Relaxed surfaces of Ta7Ti9N24 (R-3)

Miller indices refer to the conventional cell with roughly a = 13.7 Å, c = 8.3 Å. A slab's termination, or an adsorbate's site, needn't be the most stable one. Unless it was free, the lattice is the bulk crystal's, which may come from another functional.

A (40-41) slab (96 N, 28 Ta and 36 Ti atoms), relaxed in r2SCAN:
160
Lattice="13.5346 0 0 6.7673 11.7878 0 0 0 25.228" pbc="T T F"
N 5.023 6.833 7.438
N 3.345 4.036 7.481
N 15.303 6.883 7.473
N 6.633 3.784 7.718
N 13.445 4.19 7.805
N 17.159 9.851 7.759
N 11.717 0.891 7.934
N 8.418 1.174 7.89
N 10.286 3.893 7.895
N 5.266 1.252 7.954
N 11.932 6.634 7.992
N 6.494 9.874 8.031
Ti 16.895 5.893 8.149
Ti 12.029 2.846 8.307
Ta 8.486 3.162 8.286
Ti 16.807 11.728 8.293
Ti 15.223 3.441 8.408
Ta 6.338 5.716 8.364
Ta 15.692 8.642 8.396
Ta 4.763 3.059 8.525
Ta 13.754 6.042 8.538
Ti 5.16 8.578 8.506
Ta 6.772 0.106 8.567
Ti 10.24 5.866 8.599
N 12.016 10.461 8.591
Ti 20.16 11.728 8.551
Ti 3.667 0.188 8.847
N 9.762 7.94 8.752
Ta 11.762 8.539 8.84
Ti 8.168 9.062 8.836
N 8.691 11.118 8.834
N 13.889 1.984 9.073
N 8.306 5.265 9.105
N 15.012 10.484 9.093
N 3.028 2.094 9.242
N 13.8 8.163 9.242
N 6.84 7.5 9.252
N 15.403 4.992 9.472
N 4.934 5.061 9.47
N 16.932 7.729 9.486
N 10.212 0.193 10.234
N 8.551 2.818 10.239
N 11.635 2.974 10.219
N 6.674 0.389 10.46
N 10.508 5.856 10.493
N 20.04 11.575 10.475
N 5.228 2.681 10.637
N 13.2 5.941 10.649
N 5.276 9.185 10.718
N 10.465 11.769 10.716
N 11.625 8.673 10.761
N 8.342 9.153 10.766
Ta 13.269 1.903 10.932
Ta 8.741 4.821 11.02
Ti 15.261 11.102 10.975
Ta 8.51 11.191 10.972
Ti 9.81 7.719 11.09
Ti 12.164 10.606 11.14
Ti 3.402 2.086 11.158
Ti 13.602 7.803 11.154
Ta 6.67 7.871 11.231
Ti 10.176 1.996 11.293
Ti 11.893 4.636 11.427
Ti 14.948 5.15 11.385
Ta 7.006 2.167 11.491
Ta 5.014 4.629 11.502
Ti 17.186 8.063 11.451
Ta 18.262 10.946 11.459
N 3.12 3.992 11.696
N 5.158 6.641 11.688
N 15.398 7.113 11.651
N 1.542 1.294 11.806
N 8.291 6.617 11.837
N 13.855 9.863 11.819
N 13.619 3.632 11.919
N 16.559 9.94 11.932
N 7.004 4.201 11.951
N 11.726 1.156 12.247
N 10.1 3.813 12.24
N 8.626 1.038 12.253
N 10.202 8.041 12.988
N 8.575 10.698 12.981
N 11.675 10.816 12.975
N 3.743 1.914 13.296
N 13.298 7.653 13.277
N 6.683 8.222 13.309
N 6.447 1.991 13.409
N 12.011 5.237 13.391
N 18.76 10.56 13.422
N 15.144 5.213 13.54
N 17.182 7.862 13.532
N 4.904 4.741 13.577
Ta 15.288 7.225 13.726
Ta 13.296 9.687 13.737
Ta 2.04 0.908 13.769
Ti 3.115 3.791 13.777
Ti 5.354 6.704 13.843
Ti 8.409 7.218 13.801
Ti 10.126 9.858 13.935
Ta 13.632 3.983 13.997
Ti 8.138 1.248 14.088
Ti 6.7 4.051 14.075
Ti 10.492 4.135 14.138
Ti 16.9 9.768 14.07
Ta 11.56 7.034 14.208
Ta 11.791 0.663 14.256
Ti 5.041 0.752 14.253
Ta 7.033 9.951 14.296
N 9.837 0.085 14.512
N 11.96 2.701 14.462
N 15.026 2.669 14.51
N 8.677 3.181 14.467
N 7.101 5.913 14.579
N 15.074 9.173 14.591
N 9.794 5.998 14.735
N 0.262 0.279 14.753
N 13.628 11.466 14.768
N 8.667 8.88 15.009
N 11.751 9.036 14.989
N 10.09 11.661 14.994
N 3.37 4.125 15.742
N 15.368 6.793 15.758
N 4.899 6.862 15.756
N 6.502 3.691 15.987
N 13.462 4.354 15.976
N 17.274 9.76 15.986
N 5.29 1.37 16.135
N 11.995 6.589 16.123
N 6.413 9.87 16.155
N 11.611 0.736 16.394
Ti 12.134 2.792 16.392
Ta 8.54 3.315 16.388
Ti 16.635 11.666 16.381
N 10.54 3.914 16.476
N 8.286 1.393 16.637
Ti 10.062 5.988 16.629
Ti 0.142 0.126 16.677
Ti 15.142 3.276 16.723
Ta 6.548 5.812 16.691
Ta 15.539 8.795 16.703
Ta 13.53 11.748 16.661
Ta 4.61 3.212 16.832
Ti 5.079 8.413 16.82
Ti 3.495 0.126 16.935
Ta 13.964 6.138 16.864
Ta 11.816 8.692 16.942
Ti 8.273 9.008 16.921
Ti 16.942 5.961 17.079
N 13.808 1.98 17.197
N 8.37 5.22 17.236
N 10.016 7.961 17.333
N 15.036 10.602 17.274
N 11.884 10.68 17.338
N 8.585 10.963 17.294
N 6.857 7.665 17.423
N 3.143 2.003 17.469
N 13.669 8.07 17.51
N 16.957 7.818 17.747
N 4.999 4.971 17.755
N 15.279 5.021 17.791

A (0001) slab (96 N, 28 Ta and 36 Ti atoms), relaxed in r2SCAN:
160
Lattice="13.5346 0 0 6.7673 11.7213 0 0 0 25.2781" pbc="T T F"
N 13.48 1.884 7.469
N 18.697 10.732 7.469
N 8.426 10.826 7.469
N 10.084 1.741 7.764
N 3.233 2.118 7.764
N 6.985 7.862 7.764
N 6.919 2.03 7.863
N 5.066 4.714 7.863
N 8.317 4.977 7.863
N 15.427 4.635 8.003
N 9.835 7.765 8.003
N 15.342 11.042 8.003
Ta 0 0 8.139
Ta 5.057 2.714 8.302
Ta 8.656 3.023 8.302
Ta 6.589 5.985 8.302
Ti 2.986 0.245 8.401
Ti 11.83 2.463 8.401
Ti 5.486 9.013 8.401
Ti 14.94 2.806 8.5
Ti 8.495 9.101 8.5
Ti 17.169 11.535 8.5
Ti 6.872 0.072 8.59
Ti 3.394 5.734 8.59
Ti 10.036 5.915 8.59
N 12.054 6.52 8.718
N 15.396 7.18 8.718
N 13.154 9.743 8.718
Ta 13.834 5.639 8.824
Ta 11.501 8.643 8.824
Ta 15.269 9.161 8.824
N 4.906 0.66 9.108
N 10.51 3.919 9.108
N 4.886 7.142 9.108
N 13.191 3.79 9.251
N 17.192 9.529 9.251
N 10.221 10.124 9.251
N 1.539 0.875 9.471
N 12.007 0.896 9.471
N 6.755 9.951 9.471
N 8.264 2.936 10.229
N 5.179 3.097 10.229
N 6.86 5.688 10.229
N 7.095 0.107 10.486
N 3.313 5.523 10.486
N 9.894 6.091 10.486
N 15.387 3.278 10.731
N 8.68 8.478 10.731
N 16.537 11.686 10.731
N 13.834 5.914 10.751
N 11.739 8.505 10.751
N 15.031 9.024 10.751
Ti 5.28 1.115 10.942
Ti 9.929 4.015 10.942
Ti 5.093 6.591 10.942
Ta 11.821 6.392 11.107
Ta 15.623 7.041 11.107
Ta 13.16 10.009 11.107
Ti 13.581 3.806 11.216
Ti 10.04 9.778 11.216
Ti 16.983 9.859 11.216
Ta 6.767 3.907 11.321
Ta 11.52 0.814 11.41
Ta 1.712 1.338 11.41
Ta 7.07 9.57 11.41
Ti 8.541 1.277 11.496
Ti 3.602 3.686 11.496
Ti 8.158 6.758 11.496
N 13.287 1.912 11.704
N 18.77 10.551 11.704
N 8.547 10.98 11.704
N 11.677 4.558 11.844
N 17.283 7.833 11.844
N 11.644 11.051 11.844
N 3.63 1.73 11.945
N 10.221 2.278 11.945
N 6.451 7.712 11.945
N 6.717 2.116 12.3
N 5.242 4.846 12.3
N 8.343 4.759 12.3
N 15.06 6.875 12.978
N 11.959 6.962 12.978
N 13.585 9.605 12.978
N 13.851 4.009 13.333
N 10.081 9.443 13.333
N 16.672 9.991 13.333
N 8.658 0.67 13.435
N 3.019 3.888 13.435
N 8.625 7.163 13.435
N 11.755 0.741 13.574
N 1.532 1.17 13.574
N 7.015 9.81 13.574
Ti 12.143 4.963 13.782
Ti 16.699 8.035 13.782
Ti 11.761 10.445 13.782
Ta 13.232 2.152 13.868
Ta 18.59 10.383 13.868
Ta 8.782 10.908 13.868
Ta 13.535 7.814 13.957
Ti 3.319 1.863 14.062
Ti 10.262 1.943 14.062
Ti 6.721 7.915 14.062
Ta 7.142 1.712 14.171
Ta 4.679 4.68 14.171
Ta 8.481 5.329 14.171
Ti 15.209 5.13 14.336
Ti 10.373 7.706 14.336
Ti 15.022 10.606 14.336
N 3.765 0.035 14.548
N 5.271 2.698 14.527
N 8.563 3.216 14.527
N 11.621 3.243 14.548
N 6.468 5.808 14.527
N 4.915 8.443 14.548
N 10.408 5.63 14.792
N 16.989 6.198 14.792
N 13.207 11.614 14.792
N 13.442 6.033 15.049
N 15.123 8.625 15.049
N 12.038 8.785 15.049
N 13.546 1.771 15.807
N 8.295 10.826 15.807
N 18.762 10.846 15.807
N 10.081 1.597 16.027
N 3.11 2.193 16.027
N 7.111 7.932 16.027
N 15.416 4.579 16.17
N 9.792 7.802 16.17
N 15.396 11.061 16.17
Ta 5.033 2.56 16.454
Ta 8.801 3.079 16.454
Ta 6.468 6.082 16.454
N 7.148 1.978 16.56
N 4.906 4.542 16.56
N 8.248 5.202 16.56
Ti 10.266 5.806 16.688
Ti 16.908 5.987 16.688
Ti 13.43 11.649 16.688
Ti 3.133 0.187 16.779
Ti 11.807 2.62 16.779
Ti 5.362 8.915 16.779
Ti 14.816 2.708 16.877
Ti 8.472 9.258 16.877
Ti 17.316 11.477 16.877
Ta 13.713 5.736 16.976
Ta 11.646 8.699 16.976
Ta 15.245 9.008 16.976
Ta 0 0 17.139
N 4.96 0.679 17.275
N 10.467 3.956 17.275
N 4.875 7.086 17.275
N 11.985 6.744 17.415
N 15.236 7.007 17.415
N 13.383 9.691 17.415
N 13.317 3.859 17.514
N 17.069 9.603 17.514
N 10.218 9.98 17.514
N 11.876 0.895 17.809
N 1.604 0.989 17.809
N 6.822 9.837 17.809

A (11-20) slab (48 N, 14 Ta and 18 Ti atoms), relaxed in r2SCAN with the first 30 atoms held:
80
Lattice="8.2941 0 0 -2.7961 7.8584 0 0 0 28.3408" pbc="T T F"
Ti 1.154 5.09 12.521
N 0.794 1.274 12.637
N 6.332 2.647 12.62
N -0.951 5.169 12.693
Ti 4.34 3.272 12.807
Ta -1.144 7.177 12.832
N 5.11 6.729 12.885
N 3.11 4.911 12.978
N 0.924 7.084 12.964
Ta 7.105 0.846 13.116
N 3.404 2.064 14.123
Ti -1.163 3.76 14.23
N 0.893 3.962 14.217
N 3.12 7.705 14.428
Ti 1.375 1.965 14.483
N 5.127 4.082 14.537
Ti 4.124 5.894 14.483
Ti 3.912 0.169 14.736
N -0.941 7.826 14.748
N -0.655 1.865 14.842
Ta 3.938 3.083 15.85
N -0.971 4.704 16.002
N 5.137 6.877 15.988
Ta 1.097 4.61 16.134
N 3.137 5.059 16.08
Ti 6.703 0.657 16.158
N 4.712 1.282 16.345
N 1.955 2.656 16.329
N 0.904 6.618 16.273
Ti -1.201 6.698 16.444
N 6.279 0.124 7.43
N 5.876 5.599 7.481
N 2.31 0.129 7.608
N 0.361 3.5 7.613
Ti 1.527 7.614 7.742
Ti 4.024 6.215 7.794
Ti 1.432 1.982 7.943
N 2.1 5.85 8.014
Ti -1.349 4.1 8.089
Ta -1.591 6.959 8.877
N 2.537 2.972 9.122
N 4.535 0.744 9.304
N 0.428 1.154 9.301
Ti 1.241 4.627 9.261
Ta 6.582 0.765 9.368
N 6.331 2.779 9.412
N -0.677 5.228 9.457
N 4.658 6.718 9.511
Ti 4.274 2.725 9.888
N 1.924 5.882 10.764
N -0.706 7.581 10.807
Ta 1.603 1.77 10.902
N 4.87 4.322 10.99
N 0.634 3.561 11.117
Ta -1.343 3.909 11.19
Ti 1.339 7.726 11.151
N 6.163 0.261 11.342
N 3.532 1.967 11.438
Ta 3.877 6.007 11.417
N 7.466 2.044 17.586
N 4.911 3.712 17.583
Ta 4.344 5.82 17.577
N 2.114 0.369 17.791
N 3.4 7.527 17.932
Ti -1.367 3.955 18.002
Ta 1.37 7.845 17.974
N 0.695 4.2 18.119
N -1.994 5.925 18.239
Ta 1.158 2.034 18.302
Ti 6.746 1.243 19.131
N 4.639 1.38 19.259
Ta 4.496 3.267 19.433
N 3.48 5.185 19.385
Ti -1.238 7.178 19.394
N 0.802 6.732 19.516
N 0.235 0.728 19.658
Ta 1.674 4.668 19.713
N 2.234 2.812 19.805
N 6.398 3.308 19.755
N 0.227 6.038 20.482
